Relaxed point defects in AcOH (F-43m)

Each is one defect in a periodic cell, named by the atoms that it adds and removes. Nearby atoms may have rearranged, and its site needn't be the most stable one. Unless it was free, the lattice is the bulk crystal's, which may come from another functional.

H in place of one Ac atom (Ac15H17O16, charge -1, atomic moments summing to 0.7 μB), loosely relaxed in r2SCAN:
48
Lattice="-5.9031 5.9031 -5.9031 5.9031 5.9031 -5.9031 -5.9031 -5.9031 -5.9031" pbc="T T T"
Ac -2.984 5.942 -14.756
O -7.477 1.462 -13.265
H -4.5 1.476 -13.267
O -4.457 4.448 -13.273
H -1.485 4.484 -13.258
O -1.463 7.378 -13.262
Ac -5.923 0.012 -11.812
Ac -2.962 2.929 -11.837
Ac -0.004 5.895 -11.809
H -4.447 4.434 -10.374
H -1.455 7.331 -10.354
H -10.292 -1.499 -10.304
O -7.376 -1.466 -10.331
H -4.485 -1.444 -10.348
H -7.33 1.464 -10.325
O -4.453 1.459 -10.332
H -1.527 1.518 -10.287
O -1.482 4.435 -10.336
H 1.456 4.488 -10.333
O 1.456 7.373 -10.347
O -1.768 -1.76 -10.036
O 1.763 1.79 -10.04
Ac -5.987 -2.904 -8.893
Ac -2.946 -0.028 -8.863
Ac 0.014 2.925 -8.855
Ac -2.912 5.836 -8.899
Ac -0.031 8.875 -8.876
Ac -5.889 2.96 -8.829
Ac 2.938 5.94 -8.829
O -7.659 -4.123 -7.676
O -4.17 4.183 -7.654
O -4.448 -1.581 -7.355
H -4.443 1.416 -7.36
O -1.473 1.457 -7.357
H -1.432 4.424 -7.363
O 1.458 4.442 -7.352
H 4.389 4.408 -7.403
H -1.464 -1.443 -7.319
H 1.461 1.464 -7.303
H -4.904 6.13 -6.897
H -4.981 -4.915 -6.846
Ac 0.003 0.009 -5.891
Ac -2.989 2.965 -5.926
Ac 2.955 2.964 -5.866
Ac -2.911 -2.911 -5.818
H -1.49 1.462 -4.48
O -1.478 -1.461 -4.427
O 1.459 1.47 -4.33

Ac in place of one O atom (Ac17H16O15, charge +1, atomic moments summing to 0.9 μB), loosely relaxed in r2SCAN:
48
Lattice="-5.9031 5.9031 -5.9031 5.9031 5.9031 -5.9031 -5.9031 -5.9031 -5.9031" pbc="T T T"
H -4.396 7.399 -13.418
O -1.569 1.54 -13.298
O -4.391 4.49 -13.343
O -7.436 1.538 -13.234
Ac -5.898 0.029 -11.832
Ac -2.946 2.971 -11.823
Ac 0.028 5.908 -11.762
Ac -2.923 8.877 -11.822
Ac -5.888 5.915 -11.535
O -1.57 4.444 -10.389
O -4.34 7.448 -10.384
O -1.444 -1.414 -10.335
H -10.297 -1.336 -10.347
H -7.347 1.484 -10.334
O -4.445 1.497 -10.349
H -1.372 1.488 -10.339
H -4.417 4.426 -10.316
H -1.47 7.367 -10.345
Ac -3.2 0.011 -8.868
Ac 0.058 0.067 -8.927
Ac -5.899 2.98 -8.884
Ac -2.957 5.928 -8.859
Ac 0.015 8.58 -8.866
Ac -8.492 -0.058 -8.795
Ac -0.044 3.351 -8.812
H -1.411 -1.393 -7.459
H -7.427 4.365 -7.485
O -4.429 -1.469 -7.382
H -4.447 1.488 -7.375
O -1.441 1.488 -7.442
O -4.358 4.344 -7.395
H -4.407 7.396 -7.406
H 1.488 7.365 -7.377
H -7.273 -1.527 -7.33
O -7.299 1.465 -7.348
O 1.537 4.442 -7.291
H -1.525 4.531 -7.315
Ac -2.905 -2.899 -5.957
Ac -2.925 2.964 -5.925
O -1.534 -1.521 -4.491
O -4.339 1.523 -4.494
H -4.405 -1.45 -4.441
H -1.471 1.493 -4.414
O -1.397 4.399 -4.419
H 1.456 4.426 -4.436
Ac -2.956 0.003 -2.972
Ac 0.03 2.909 -2.958
Ac -0.055 -0.05 -0.406

Ac in place of one O atom (Ac17H16O15, charge +3), loosely relaxed in r2SCAN:
48
Lattice="-5.9031 5.9031 -5.9031 5.9031 5.9031 -5.9031 -5.9031 -5.9031 -5.9031" pbc="T T T"
O -4.438 4.514 -13.364
H -4.398 1.486 -13.271
Ac -8.781 3.019 -11.872
Ac -5.894 0.025 -11.795
Ac -2.938 2.958 -11.814
H -10.305 -1.338 -10.356
H -1.488 7.388 -10.359
O -1.399 -1.392 -10.315
H -7.371 1.495 -10.346
O -4.43 1.488 -10.342
H -1.354 1.497 -10.348
O -7.363 4.438 -10.331
H -4.399 4.419 -10.335
O -1.496 4.497 -10.324
O -4.413 7.388 -10.33
Ac -3.191 0.004 -8.858
Ac 0.072 0.073 -8.928
Ac -5.893 2.938 -8.879
Ac -2.96 5.932 -8.858
Ac 0.006 8.619 -8.864
Ac -8.509 -0.044 -8.811
Ac -0.056 3.3 -8.802
O -1.398 1.467 -7.459
H 1.498 1.5 -7.513
H -7.433 4.368 -7.473
H -4.41 -4.409 -7.372
O -4.428 -1.465 -7.391
H -1.41 -1.408 -7.445
O -7.311 1.46 -7.356
H -4.418 1.502 -7.365
O -4.435 4.411 -7.445
O 1.463 4.496 -7.359
O -1.461 7.38 -7.389
H -7.299 -1.53 -7.324
H -1.524 4.518 -7.324
Ac -5.872 0.007 -5.891
Ac -2.943 2.97 -5.912
Ac 2.958 2.958 -5.922
Ac 0.004 0.009 -5.668
H 1.484 4.414 -4.452
H -4.41 -1.481 -4.443
O -4.412 1.476 -4.437
H -1.486 1.503 -4.432
O -1.408 4.408 -4.416
Ac -2.961 0.003 -2.982
Ac 0.029 2.938 -2.96
O -1.497 1.471 -1.542
Ac -0.06 -0.056 -0.348

Ac in place of one O atom (Ac17H16O15, charge +5), loosely relaxed in r2SCAN:
48
Lattice="-5.9031 5.9031 -5.9031 5.9031 5.9031 -5.9031 -5.9031 -5.9031 -5.9031" pbc="T T T"
H -7.279 4.523 -13.378
O -4.427 4.534 -13.38
H -4.403 1.473 -13.267
Ac -5.913 0.031 -11.784
Ac -2.937 2.96 -11.813
H -10.256 -1.107 -10.402
H -7.616 1.506 -10.361
O -4.461 1.509 -10.362
H -1.1 1.553 -10.403
O -7.34 4.465 -10.351
H -1.489 7.376 -10.354
O -1.375 -1.371 -10.333
H -4.403 4.414 -10.32
O -1.52 4.508 -10.306
Ac -3.263 0.046 -8.902
Ac -5.913 2.927 -8.881
Ac 0.042 8.538 -8.904
Ac -0.039 -0.035 -8.813
Ac -2.973 5.934 -8.845
Ac -8.455 -0.131 -8.729
Ac -0.122 3.342 -8.736
H 1.564 1.565 -7.786
O -1.375 1.475 -7.473
O -4.451 4.382 -7.454
O -4.398 -1.438 -7.419
H -4.433 1.502 -7.368
O -1.436 7.402 -7.418
H -7.282 -1.551 -7.301
O -7.304 1.452 -7.332
H -1.555 4.525 -7.301
O 1.448 4.504 -7.335
H -4.398 -4.399 -7.135
Ac -6.027 5.776 -6.292
Ac -2.784 -2.784 -6.069
Ac -5.872 -0.011 -5.886
Ac -2.948 2.958 -5.909
Ac 2.952 2.954 -5.914
Ac 0.038 0.044 -5.586
H -4.4 -1.707 -4.454
O -4.397 1.437 -4.457
H 1.47 4.417 -4.452
H -1.488 1.501 -4.416
O 1.505 1.508 -4.393
O -1.397 4.38 -4.407
Ac -2.972 -0.01 -2.98
Ac 0.028 2.932 -2.939
H -1.557 -1.553 -1.57
O -1.52 1.452 -1.549

Ac in place of one O atom (Ac17H16O15, charge -1), relaxed in r2SCAN:
48
Lattice="-5.9031 5.9031 -5.9031 5.9031 5.9031 -5.9031 -5.9031 -5.9031 -5.9031" pbc="T T T"
H -4.401 7.386 -13.412
O -1.602 1.575 -13.271
O -4.347 4.474 -13.336
O -7.47 1.575 -13.194
O -1.425 7.391 -13.223
Ac -2.96 2.97 -11.824
Ac -2.903 8.885 -11.815
Ac 0.029 5.917 -11.736
Ac -5.882 5.921 -11.51
O -4.426 1.517 -10.37
O -1.604 4.419 -10.427
O -4.296 7.479 -10.414
H -4.483 -1.465 -10.33
O -1.485 -1.411 -10.337
H -10.302 -1.346 -10.341
H -7.315 1.477 -10.326
H -1.379 1.481 -10.334
H -4.418 4.433 -10.303
H -1.462 7.355 -10.338
Ac -3.217 0.014 -8.872
Ac 0.065 0.066 -8.922
Ac -5.897 3.011 -8.882
Ac -2.951 5.926 -8.856
Ac 0.019 8.551 -8.87
Ac -8.468 -0.063 -8.789
Ac -0.043 3.389 -8.814
H -1.416 -1.394 -7.457
H -7.43 4.366 -7.494
O -4.411 -1.49 -7.362
H -4.487 1.48 -7.388
O -1.485 1.49 -7.442
O -4.32 4.316 -7.365
H 1.485 7.348 -7.386
H -4.41 7.391 -7.432
H -7.242 -1.52 -7.336
O 1.579 4.414 -7.261
H -1.521 4.536 -7.32
Ac -2.923 -2.899 -5.956
Ac 0.003 5.93 -5.962
Ac -2.906 2.961 -5.931
O -1.566 -1.559 -4.529
O -4.296 1.553 -4.525
H -4.403 -1.425 -4.441
H -1.466 1.489 -4.398
O -1.425 4.372 -4.439
Ac -2.948 0.004 -2.972
Ac 0.029 2.88 -2.965
Ac -0.045 -0.038 -0.432

Ac in place of one O atom (Ac17H16O15, charge -3, atomic moments summing to 0.6 μB), loosely relaxed in r2SCAN:
48
Lattice="-5.9031 5.9031 -5.9031 5.9031 5.9031 -5.9031 -5.9031 -5.9031 -5.9031" pbc="T T T"
H -4.438 4.504 -16.225
Ac -5.822 5.983 -14.834
O -1.679 1.524 -13.298
O -4.359 4.477 -13.333
O -7.413 1.648 -13.241
O -1.393 7.34 -13.19
Ac -2.949 2.971 -11.823
Ac -2.899 8.884 -11.837
Ac 0.032 5.865 -11.741
O -4.45 1.522 -10.375
O -1.684 4.447 -10.375
O -4.282 7.501 -10.394
H -4.49 -1.472 -10.321
O -1.484 -1.41 -10.339
H -7.299 1.485 -10.339
H -1.403 1.466 -10.317
H -4.431 4.44 -10.305
H -1.462 7.351 -10.339
Ac -3.192 0.023 -8.882
Ac -5.935 3.015 -8.887
Ac 0.007 3.388 -8.86
Ac 0.033 8.564 -8.888
Ac -8.479 -0.019 -8.84
Ac -2.951 5.931 -8.818
H -1.417 -1.377 -7.469
H -7.409 4.383 -7.474
O -4.375 -1.439 -7.414
H -4.492 1.467 -7.381
O -1.489 1.489 -7.441
H 1.461 1.468 -7.449
O -4.347 4.23 -7.429
H -4.379 7.409 -7.445
H 1.472 7.351 -7.39
H -7.257 -1.526 -7.329
H -1.506 4.524 -7.334
O 1.557 4.468 -7.183
Ac -0.036 5.934 -5.969
Ac -2.984 -2.968 -5.888
Ac -2.9 2.986 -5.933
Ac 0.028 0.033 -5.612
O -1.52 -1.52 -4.587
H -4.376 -1.412 -4.46
O -4.279 1.531 -4.549
H -1.462 1.486 -4.397
O -1.382 4.329 -4.384
Ac -2.95 -0.032 -2.977
Ac 0.034 2.882 -2.914
Ac 0.004 0.003 -0.432

Ac in place of one O atom (Ac17H16O15, charge +2, atomic moments summing to 0.4 μB), loosely relaxed in r2SCAN:
48
Lattice="-5.9031 5.9031 -5.9031 5.9031 5.9031 -5.9031 -5.9031 -5.9031 -5.9031" pbc="T T T"
O -4.417 4.484 -13.359
H -4.41 1.474 -13.272
O -1.567 1.553 -13.285
Ac -8.797 3.003 -11.873
Ac -5.891 0.028 -11.796
Ac -2.95 2.971 -11.818
Ac -2.926 8.877 -11.818
O -7.434 4.37 -10.401
H -1.475 7.381 -10.354
O -4.349 7.454 -10.4
H -10.302 -1.351 -10.34
O -1.411 -1.407 -10.324
H -7.364 1.488 -10.337
O -4.44 1.495 -10.334
H -1.36 1.505 -10.333
H -4.405 4.425 -10.325
O -1.502 4.505 -10.319
Ac -3.196 0.005 -8.859
Ac 0.07 0.071 -8.937
Ac -5.893 2.985 -8.881
Ac -2.999 5.928 -8.867
Ac 0.01 8.608 -8.859
Ac -8.499 -0.054 -8.797
Ac -0.066 3.308 -8.789
H -1.41 -1.409 -7.47
O -1.423 1.487 -7.452
H 1.498 1.502 -7.525
H -7.437 4.362 -7.473
H -4.407 -4.405 -7.394
O -4.437 -1.468 -7.393
O -7.3 1.467 -7.36
H -4.432 1.49 -7.365
O -4.356 4.339 -7.382
O 1.47 4.504 -7.36
O -1.47 7.368 -7.391
H -7.289 -1.519 -7.325
H -1.516 4.525 -7.324
Ac -5.873 0.007 -5.891
Ac -2.931 2.963 -5.915
Ac 0.009 0.008 -5.635
H -4.413 -1.474 -4.436
O -4.404 1.464 -4.431
H -1.481 1.498 -4.423
O -1.396 4.405 -4.412
H 1.474 4.427 -4.448
Ac -2.919 0.006 -2.979
Ac 0.024 2.904 -2.965
Ac -0.045 -0.039 -0.406

Ac in place of one O atom (Ac17H16O15, charge +4, atomic moments summing to 0.3 μB), loosely relaxed in r2SCAN:
48
Lattice="-5.9031 5.9031 -5.9031 5.9031 5.9031 -5.9031 -5.9031 -5.9031 -5.9031" pbc="T T T"
Ac -5.893 5.912 -14.765
H -7.301 4.504 -13.356
O -4.439 4.519 -13.37
H -4.397 1.479 -13.272
Ac -8.741 3.061 -11.919
Ac -5.898 0.025 -11.801
Ac -2.943 2.963 -11.816
H -10.305 -1.293 -10.354
H -7.456 1.507 -10.36
O -4.454 1.503 -10.355
H -1.298 1.501 -10.351
H -1.485 7.38 -10.361
O -1.388 -1.386 -10.315
H -4.396 4.417 -10.326
O -1.494 4.492 -10.322
Ac -3.231 0.033 -8.89
Ac -5.899 2.948 -8.878
Ac -2.959 5.928 -8.858
Ac 0.032 8.573 -8.89
Ac -8.499 -0.074 -8.783
Ac -0.073 3.304 -8.784
H 1.501 1.504 -7.564
O -1.39 1.461 -7.463
O -4.413 -1.451 -7.403
O -7.315 1.467 -7.36
H -4.428 1.508 -7.367
O -4.433 4.409 -7.439
O 1.464 4.49 -7.36
O -1.45 7.387 -7.405
H -4.396 -4.396 -7.293
H -7.307 -1.517 -7.336
H -1.517 4.5 -7.335
Ac -5.879 0.001 -5.899
Ac -2.941 2.959 -5.913
Ac 2.962 2.962 -5.914
Ac 0.032 0.032 -5.621
H -4.397 -1.555 -4.456
O -4.402 1.446 -4.451
H 1.473 4.416 -4.458
O -1.451 -1.45 -4.438
H -1.486 1.509 -4.423
O 1.502 1.504 -4.404
O -1.41 4.408 -4.421
Ac -2.956 0.001 -2.974
Ac 0.024 2.946 -2.953
H -1.522 -1.522 -1.55
O -1.496 1.472 -1.536
Ac -0.08 -0.079 -0.356

Ac in place of one H atom (Ac17H15O16, charge +2, atomic moments summing to 0.8 μB), relaxed in r2SCAN:
48
Lattice="-5.9031 5.9031 -5.9031 5.9031 5.9031 -5.9031 -5.9031 -5.9031 -5.9031" pbc="T T T"
Ac -5.933 2.971 -14.745
O -4.42 4.394 -13.269
H -4.375 7.422 -13.303
H -4.429 1.52 -13.244
H -1.446 4.421 -13.245
Ac -11.772 0.027 -11.79
Ac -5.874 -0.001 -11.803
Ac -2.93 2.966 -11.792
Ac -0.004 5.931 -11.805
O -1.382 -1.378 -10.355
H -4.437 -1.437 -10.285
H -7.391 1.519 -10.268
O -4.36 1.481 -10.316
H -1.491 1.478 -10.339
O 1.516 1.532 -10.265
O -7.381 4.414 -10.261
H 1.531 4.42 -10.266
H -4.376 4.461 -10.34
O -1.507 4.454 -10.312
H -1.441 7.373 -10.286
O 1.473 7.442 -10.318
Ac -5.585 2.962 -8.853
Ac -5.846 -2.937 -8.837
Ac -8.845 -0.278 -8.848
Ac -2.931 -0.023 -8.841
Ac -8.817 2.971 -8.82
Ac -0.266 2.966 -8.846
Ac -2.933 5.964 -8.837
O -7.355 -4.366 -7.367
H -1.439 -1.439 -7.389
O -7.39 1.525 -7.41
O -1.506 1.486 -7.364
O 1.514 4.411 -7.407
O -4.363 4.453 -7.37
O -4.486 -1.382 -7.33
H -4.377 1.476 -7.343
H -1.489 4.457 -7.342
O -1.384 7.32 -7.33
Ac -2.938 -2.935 -6.201
Ac -0.003 -0.001 -5.888
Ac -2.937 2.972 -5.89
Ac 2.954 2.964 -5.55
O 1.406 1.408 -4.446
H -1.447 1.517 -4.433
H -4.431 4.415 -4.437
O -1.449 4.394 -4.411
Ac -2.944 0.314 -2.943
H 1.464 1.468 -1.493

Ac in place of one H atom (Ac17H15O16, charge +4), loosely relaxed in r2SCAN:
48
Lattice="-5.9031 5.9031 -5.9031 5.9031 5.9031 -5.9031 -5.9031 -5.9031 -5.9031" pbc="T T T"
H -4.42 4.434 -16.225
Ac -5.906 2.978 -14.759
H -4.46 1.526 -13.254
O -1.451 1.462 -13.252
O -4.416 4.406 -13.274
H -4.386 7.417 -13.275
Ac -5.874 0.01 -11.799
Ac -2.933 2.953 -11.809
Ac -11.74 0.058 -11.747
Ac -2.982 8.822 -11.455
O -4.358 1.451 -10.35
H -4.373 4.457 -10.367
H -4.462 -1.446 -10.28
O -1.451 -1.447 -10.345
H -7.375 1.513 -10.295
H -1.474 1.483 -10.326
O -1.5 4.434 -10.32
H -1.45 7.347 -10.285
O -4.443 7.358 -10.262
O -7.374 4.425 -10.044
Ac -8.847 -0.296 -8.851
Ac -2.929 -0.004 -8.85
Ac -5.549 2.919 -8.886
Ac -5.906 -2.955 -8.835
Ac -0.292 2.97 -8.84
Ac -2.947 5.9 -8.833
H -4.423 -4.42 -7.373
O -4.42 -1.469 -7.405
H -1.437 -1.437 -7.363
H -4.376 1.441 -7.353
O -1.498 1.489 -7.372
O -7.38 1.748 -7.386
O 1.739 4.425 -7.38
O -4.435 4.451 -7.353
O -1.467 7.393 -7.408
H -7.335 -1.463 -7.336
H -1.466 4.468 -7.339
Ac -2.936 -2.936 -6.206
Ac -5.891 0.035 -5.893
Ac 0.007 0.009 -5.873
Ac -2.947 2.974 -5.905
H -1.448 1.525 -4.461
O -4.394 -4.385 -4.393
H -4.389 -1.47 -4.393
O -4.445 1.548 -4.445
O -1.467 4.4 -4.412
Ac -2.985 -2.98 -2.984
Ac -2.983 0.354 -2.984

Ac in place of one H atom (Ac17H15O16, charge +3, atomic moments summing to 0.4 μB), loosely relaxed in r2SCAN:
48
Lattice="-5.9031 5.9031 -5.9031 5.9031 5.9031 -5.9031 -5.9031 -5.9031 -5.9031" pbc="T T T"
H -4.418 4.427 -16.222
Ac -5.951 2.98 -14.76
Ac -2.937 5.608 -14.74
H -4.468 1.546 -13.25
O -4.422 4.397 -13.277
H -1.447 4.43 -13.25
H -4.389 7.414 -13.296
Ac -2.926 2.959 -11.807
Ac -5.903 5.9 -11.771
Ac -0.002 5.944 -11.801
Ac -2.985 8.819 -11.426
H -4.37 4.443 -10.364
H -4.465 -1.447 -10.277
O -4.341 1.444 -10.342
H -7.371 1.52 -10.286
H -1.474 1.484 -10.318
O 1.511 1.515 -10.273
O -1.508 4.441 -10.309
O -4.51 7.295 -10.335
H -1.449 7.346 -10.28
O 1.451 7.471 -10.339
O -7.354 4.446 -10.02
Ac -2.922 -0.051 -8.856
Ac -5.534 2.914 -8.886
Ac 2.906 6.269 -8.885
Ac -5.864 -2.951 -8.83
Ac -0.297 2.968 -8.836
Ac -2.95 5.938 -8.833
O -7.354 -4.428 -7.358
H -1.438 -1.435 -7.371
O -1.501 1.478 -7.372
O -7.345 1.698 -7.395
O -4.43 4.456 -7.352
O 1.685 4.451 -7.391
O -4.5 -1.389 -7.331
H -4.354 1.436 -7.349
H -1.477 4.458 -7.342
O -1.393 7.31 -7.335
Ac -2.95 -2.948 -6.256
Ac -5.828 -5.822 -5.852
Ac -2.941 2.977 -5.903
Ac 0.038 5.902 -5.903
H -1.46 1.53 -4.462
O 4.508 4.508 -4.549
H -4.376 -1.464 -4.38
O -1.462 4.391 -4.4
Ac -2.968 -2.966 -2.98
H 1.491 1.492 -1.491

Ac in place of one H atom (Ac17H15O16, charge +1, atomic moments summing to 0.4 μB), loosely relaxed in r2SCAN:
48
Lattice="-5.9031 5.9031 -5.9031 5.9031 5.9031 -5.9031 -5.9031 -5.9031 -5.9031" pbc="T T T"
O -7.288 4.514 -16.253
Ac -5.893 2.972 -14.748
Ac -2.941 5.599 -14.741
H -4.429 1.535 -13.242
H -1.445 4.405 -13.25
O -4.487 4.464 -13.196
Ac -11.758 0.034 -11.776
Ac -2.932 2.965 -11.826
Ac -0.013 5.937 -11.806
Ac -2.937 8.862 -11.456
O 1.406 7.38 -10.382
H -4.431 -1.436 -10.28
H -7.391 1.531 -10.285
O -4.351 1.479 -10.313
H -1.502 1.476 -10.329
O 1.488 1.53 -10.265
O -7.367 4.404 -10.269
O -1.51 4.446 -10.318
H -4.373 4.454 -10.324
H -1.45 7.38 -10.285
Ac -8.814 2.987 -8.859
Ac -5.891 -2.94 -8.84
Ac -2.928 -0.025 -8.836
Ac -5.575 2.956 -8.841
Ac -0.266 2.969 -8.831
Ac -2.932 5.956 -8.846
Ac 2.953 6.258 -8.838
H -1.45 -1.443 -7.398
O -7.361 1.519 -7.414
O -1.511 1.49 -7.352
H 1.533 1.539 -7.4
O -4.352 4.449 -7.357
O 1.495 4.417 -7.396
O -7.284 -4.438 -7.285
O -4.5 -1.385 -7.342
H -4.364 1.473 -7.347
H -1.503 4.456 -7.349
O -1.379 7.321 -7.347
Ac -2.939 -2.934 -6.239
Ac -0.013 -0.008 -5.874
Ac 0.035 5.9 -5.908
Ac -2.935 2.974 -5.847
O -1.38 4.462 -4.477
H -4.376 -1.494 -4.383
O 1.398 1.41 -4.44
H -1.451 1.525 -4.424
H -4.424 4.407 -4.426
H 1.471 1.47 -1.498
